Relaxed crystal structures

Tl2CO3 (C2/m), relaxed in r2SCAN+rVV10:
{"group": "C2/m", "cell": {"a": 12.233, "b": 5.34, "c": 7.462, "beta": 122.83}, "sites": [["Tl", "4i", 0.0825, 0, 0.3056], ["Tl", "4i", 0.3652, 0, 0.2401], ["C", "4i", 0.3386, 0, 0.8064], ["O", "4i", 0.3333, 0, 0.6302], ["O", "8j", 0.1582, 0.2906, 0.103]]}

RbTlZrSe3 (P21/m), relaxed in r2SCAN+rVV10:
{"group": "P2_1/m", "cell": {"a": 8.469, "b": 3.971, "c": 10.556, "beta": 97.42}, "sites": [["Rb", "2e", 0.0904, 0.25, 0.1695], ["Tl", "2e", 0.7491, 0.25, 0.5008], ["Zr", "2e", 0.403, 0.25, 0.8309], ["Se", "2e", 0.1393, 0.25, 0.6826], ["Se", "2e", 0.4682, 0.25, 0.2937], ["Se", "2e", 0.6898, 0.25, 0.0111]]}

Tl2SrO2 (R-3m), relaxed in r2SCAN+rVV10:
{"group": "R-3m", "cell": {"a": 3.597, "c": 27.438}, "sites": [["Tl", "6c", 0, 0, 0.2261], ["Sr", "3a", 0, 0, 0], ["O", "6c", 0, 0, 0.3851]]}

Tl3YS3 (P21/m), relaxed in r2SCAN+rVV10:
{"group": "P2_1/m", "cell": {"a": 8.554, "b": 4.011, "c": 11.64, "beta": 95.96}, "sites": [["Tl", "2e", 0.1066, 0.25, 0.3524], ["Tl", "2e", 0.1727, 0.25, 0.8569], ["Tl", "2e", 0.6631, 0.25, 0.8824], ["Y", "2e", 0.6117, 0.25, 0.3835], ["S", "2e", 0.1695, 0.25, 0.6036], ["S", "2e", 0.5831, 0.25, 0.1487], ["S", "2e", 0.6085, 0.25, 0.6182]]}

TlGeF3 (P1), relaxed in r2SCAN+rVV10:
{"group": "P1", "cell": {"a": 4.588, "b": 4.504, "c": 4.885, "alpha": 107.29, "beta": 90.32, "gamma": 90.29}, "sites": [["Tl", "1a", 0, 0, 0], ["Ge", "1a", 0.466, 0.3798, 0.5498], ["F", "1a", 0.3865, 0.443, 0.9323], ["F", "1a", 0.4675, 0.8099, 0.6278], ["F", "1a", 0.8632, 0.3853, 0.6313]]}

NaTl3S2 (Pmc21), relaxed in r2SCAN+rVV10:
{"group": "Pmc2_1", "cell": {"a": 4.431, "b": 10.43, "c": 6.938}, "sites": [["Na", "2a", 0, 0.1364, 0], ["Tl", "2a", 0, 0.4025, 0.3277], ["Tl", "2b", 0.5, 0.0646, 0.3677], ["Tl", "2b", 0.5, 0.3408, 0.7114], ["S", "2a", 0, 0.1613, 0.6035], ["S", "2b", 0.5, 0.2803, 0.117]]}

Tl6SeS2 (P31m), relaxed in r2SCAN+rVV10:
{"group": "P31m", "cell": {"a": 7.103, "c": 6.068}, "sites": [["Tl", "3c", 0.2884, 0, 0], ["Tl", "3c", 0.6056, 0, 0.451], ["Se", "1a", 0, 0, 0.6058], ["S", "2b", "1/3", "2/3", 0.7739]]}

Tl2S (P31m), relaxed in r2SCAN+rVV10:
{"group": "P31m", "cell": {"a": 7.032, "c": 6.081}, "sites": [["Tl", "3c", 0.2903, 0, 0], ["Tl", "3c", 0.6249, 0, 0.4521], ["S", "1a", 0, 0, 0.6264], ["S", "2b", "1/3", "2/3", 0.7713]]}

Tl4OTe (P21/m), relaxed in r2SCAN+rVV10:
{"group": "P2_1/m", "cell": {"a": 6.835, "b": 7.1, "c": 7.544, "beta": 98.4}, "sites": [["Tl", "2e", 0.1135, 0.25, 0.1709], ["Tl", "2e", 0.5693, 0.25, 0.9496], ["Tl", "4f", 0.2924, 0.0021, 0.6056], ["O", "2e", 0.7827, 0.25, 0.2126], ["Te", "2e", 0.9306, 0.25, 0.7358]]}

Tl2TiTeO6 (R3), relaxed in r2SCAN+rVV10:
{"group": "R3", "cell": {"a": 5.227, "c": 21.043}, "sites": [["Tl", "3a", 0, 0, 0], ["Tl", "3a", 0, 0, 0.2477], ["Ti", "3a", 0, 0, 0.4573], ["Te", "3a", 0, 0, 0.7906], ["O", "9b", 0.0561, 0.3387, 0.4058], ["O", "9b", 0.0559, 0.7171, 0.5088]]}
